Relaxed structures from a DFT study of Ta at the Σ5 (210)[001] symmetric tilt grain boundary in fcc Rh

They can include metastable forms and reference structures, such as a clean host or a free molecule. Learned potentials proposed many of the starting structures, and made any amorphous part.

A bicrystal and its third vector (Rh149Ta), relaxed in r2SCAN:
150
Lattice="9.5015 -4.2492 0.004 0 8.4984 -0.008 0 -0.0246 26.2685" pbc="T T T"
Rh 0.951 2.555 1.142
Rh 4.75 2.555 1.142
Rh 8.552 2.555 1.142
Rh 2.85 6.801 1.144
Rh 6.651 -1.694 1.15
Rh 8.55 -3.413 1.794
Rh 2.85 0.834 1.783
Rh 6.652 0.837 1.786
Rh 0.949 5.087 1.787
Rh 4.752 5.087 1.791
Rh 4.75 -0.866 2.705
Rh 8.554 -0.866 2.698
Rh 2.85 3.382 2.697
Rh 6.648 3.384 2.694
Rh 0.95 7.633 2.697
Rh 6.651 -2.59 3.589
Rh 0.944 1.658 3.581
Rh 4.756 1.658 3.581
Rh 8.552 1.659 3.581
Rh 2.85 5.909 3.586
Rh 2.85 -0.019 4.38
Rh 6.651 -0.027 4.372
Rh 0.949 4.226 4.376
Rh 4.751 4.226 4.38
Rh 8.551 4.223 4.372
Rh 2.85 2.529 5.223
Rh 4.75 -1.726 5.262
Rh 8.554 -1.728 5.254
Rh 6.648 2.521 5.25
Rh 0.95 6.772 5.254
Rh 0.951 0.824 6.133
Rh 4.75 0.824 6.133
Rh 8.552 0.827 6.128
Rh 2.85 5.071 6.14
Rh 6.65 5.076 6.128
Rh 2.85 -0.855 6.926
Rh 6.667 -0.87 6.907
Rh 0.949 3.384 6.918
Rh 4.752 3.384 6.918
Rh 8.535 3.38 6.899
Rh 8.559 -2.553 7.805
Rh 2.85 1.684 7.813
Rh 6.643 1.696 7.797
Rh 0.951 5.938 7.802
Rh 4.749 5.938 7.806
Rh 0.954 -0.011 8.668
Rh 4.746 -0.011 8.668
Rh 8.532 0.011 8.66
Rh 2.85 4.21 8.669
Rh 6.67 4.26 8.66
Rh 6.653 -1.694 9.476
Rh 0.965 2.553 9.474
Rh 4.736 2.553 9.474
Rh 8.549 2.555 9.468
Rh 2.85 6.813 9.473
Rh 8.569 -3.417 10.349
Rh 6.633 0.833 10.341
Ta 2.85 0.82 10.444
Rh 0.952 5.087 10.359
Rh 4.749 5.087 10.363
Rh 8.538 -0.865 11.243
Rh 6.665 3.384 11.239
Rh 4.766 -0.853 11.273
Rh 2.85 3.401 11.275
Rh 0.935 7.646 11.265
Rh 6.69 -2.622 11.918
Rh 8.512 1.627 11.91
Rh 0.905 1.685 11.933
Rh 4.795 1.685 11.933
Rh 2.85 5.97 11.924
Rh 2.85 -0.038 13.136
Rh 6.661 -0.036 13.106
Rh 0.94 4.229 13.097
Rh 4.761 4.229 13.097
Rh 8.541 4.214 13.098
Rh 6.648 -2.592 14.292
Rh 0.959 1.639 14.307
Rh 4.742 1.639 14.307
Rh 8.554 1.657 14.284
Rh 2.85 5.877 14.29
Rh 4.754 -0.881 14.937
Rh 8.556 -0.879 14.94
Rh 2.85 3.365 14.938
Rh 6.646 3.37 14.936
Rh 0.946 7.618 14.929
Rh 8.549 -3.427 15.847
Rh 2.85 0.819 15.847
Rh 6.653 0.822 15.839
Rh 0.947 5.073 15.832
Rh 4.754 5.073 15.836
Rh 6.654 -1.706 16.735
Rh 0.949 2.548 16.733
Rh 4.751 2.548 16.733
Rh 8.548 2.544 16.727
Rh 2.85 6.794 16.723
Rh 0.948 -0.023 17.531
Rh 4.753 -0.023 17.531
Rh 8.551 -0.023 17.526
Rh 2.85 4.23 17.523
Rh 6.651 4.227 17.522
Rh 8.551 -2.568 18.402
Rh 2.85 1.682 18.396
Rh 6.651 1.681 18.394
Rh 0.949 5.93 18.388
Rh 4.752 5.93 18.392
Rh 2.85 -0.871 19.281
Rh 6.651 -0.871 19.286
Rh 0.951 3.378 19.278
Rh 4.75 3.378 19.278
Rh 8.551 3.378 19.278
Rh 0.95 0.813 20.058
Rh 4.751 0.813 20.058
Rh 8.552 0.815 20.059
Rh 2.85 5.064 20.058
Rh 6.65 5.064 20.059
Rh 4.751 -1.74 20.947
Rh 8.552 -1.739 20.945
Rh 2.85 2.509 20.942
Rh 6.65 2.51 20.941
Rh 0.95 6.759 20.939
Rh 2.85 -0.036 21.819
Rh 6.651 -0.035 21.819
Rh 0.95 4.214 21.812
Rh 4.751 4.214 21.812
Rh 8.551 4.214 21.811
Rh 6.651 -2.602 22.616
Rh 0.949 1.646 22.607
Rh 4.751 1.646 22.607
Rh 8.551 1.647 22.608
Rh 2.85 5.896 22.608
Rh 4.75 -0.883 23.5
Rh 8.551 -0.881 23.496
Rh 2.85 3.367 23.493
Rh 6.651 3.368 23.492
Rh 0.951 7.616 23.492
Rh 8.55 -3.429 24.409
Rh 2.85 0.821 24.399
Rh 6.652 0.82 24.401
Rh 0.951 5.07 24.398
Rh 4.75 5.07 24.402
Rh 0.95 2.547 25.042
Rh 4.751 2.547 25.042
Rh 8.552 2.547 25.042
Rh 2.85 6.798 25.043
Rh 6.65 -1.702 25.05
Rh 0.951 -0.04 26.224
Rh 4.75 -0.04 26.224
Rh 8.554 -0.041 26.226
Rh 2.85 4.21 26.233
Rh 6.648 4.208 26.226

A bicrystal and its third vector (Rh59Ta), relaxed in r2SCAN:
60
Lattice="5.7009 -4.2492 -0.0011 1.9003 4.2492 -0.0011 -0.0076 -0.0034 26.2979" pbc="T T T"
Rh 2.849 -1.655 1.144
Rh 6.65 -1.653 1.14
Rh 4.751 -3.38 1.779
Rh 2.85 0.868 1.78
Rh 4.749 -0.829 2.695
Rh 2.852 3.418 2.69
Rh 0.945 1.694 3.573
Rh 4.756 1.7 3.578
Rh 2.855 0.019 4.377
Rh 6.648 0.016 4.368
Rh 2.846 2.571 5.223
Rh 4.755 -1.69 5.257
Rh 0.954 0.86 6.13
Rh 4.746 0.869 6.128
Rh 2.846 -0.823 6.917
Rh 6.659 -0.84 6.889
Rh 4.749 -2.521 7.806
Rh 2.854 1.722 7.818
Rh 4.75 0.037 8.65
Rh 0.951 0.032 8.68
Rh 6.661 -1.659 9.48
Rh 2.849 -1.644 9.476
Rh 4.75 -3.373 10.356
Ta 2.849 0.861 10.448
Rh 4.761 -0.784 11.247
Rh 2.822 3.438 11.295
Rh 4.8 1.739 11.941
Rh 0.916 1.708 11.955
Rh 6.644 -0.01 13.123
Rh 2.843 -0.003 13.153
Rh 0.946 1.644 14.334
Rh 4.729 1.646 14.322
Rh 4.74 -0.878 14.949
Rh 2.835 3.375 14.962
Rh 4.736 -3.423 15.863
Rh 2.84 0.825 15.868
Rh 2.84 -1.698 16.757
Rh 6.636 -1.699 16.758
Rh 4.739 -0.02 17.547
Rh 0.935 -0.019 17.551
Rh 4.736 -2.566 18.423
Rh 2.839 1.685 18.422
Rh 2.837 -0.87 19.306
Rh 6.639 -0.869 19.304
Rh 0.936 0.816 20.083
Rh 4.737 0.815 20.083
Rh 4.737 -1.735 20.968
Rh 2.837 2.512 20.969
Rh 2.837 -0.033 21.841
Rh 6.637 -0.032 21.84
Rh 0.936 1.648 22.633
Rh 4.736 1.649 22.633
Rh 4.737 -0.875 23.52
Rh 2.836 3.373 23.519
Rh 4.737 -3.421 24.43
Rh 2.835 0.827 24.43
Rh 2.836 -1.706 25.073
Rh 6.637 -1.704 25.071
Rh 0.937 0.001 26.261
Rh 4.734 0.002 26.26

A bicrystal and its third vector (Rh29Ta), relaxed in r2SCAN:
30
Lattice="3.8006 0 -0.0002 -1.9003 4.2492 -0.0021 -0.0013 -0.0133 26.3505" pbc="T T T"
Rh 0.948 2.502 1.131
Rh 2.848 0.798 1.774
Rh -0.952 3.346 2.688
Rh 0.948 1.617 3.576
Rh 0.948 4.188 4.364
Rh -0.952 2.493 5.234
Rh 0.949 0.782 6.136
Rh 0.949 3.327 6.895
Rh 2.849 1.642 7.826
Rh -0.952 4.205 8.668
Rh 0.949 2.527 9.49
Ta 2.849 0.796 10.449
Rh -0.952 3.405 11.343
Rh 0.948 1.676 11.984
Rh 2.848 -0.001 13.182
Rh 0.948 1.712 14.382
Rh -0.953 3.424 15.004
Rh 2.848 0.879 15.907
Rh 0.947 2.613 16.818
Rh 0.947 0.04 17.598
Rh 2.847 1.74 18.472
Rh 0.947 3.441 19.36
Rh 0.947 0.876 20.138
Rh -0.954 2.571 21.019
Rh 2.847 0.027 21.896
Rh 0.947 1.709 22.689
Rh -0.953 3.424 23.571
Rh 2.847 0.877 24.486
Rh 0.947 2.614 25.116
Rh -0.954 4.227 26.296
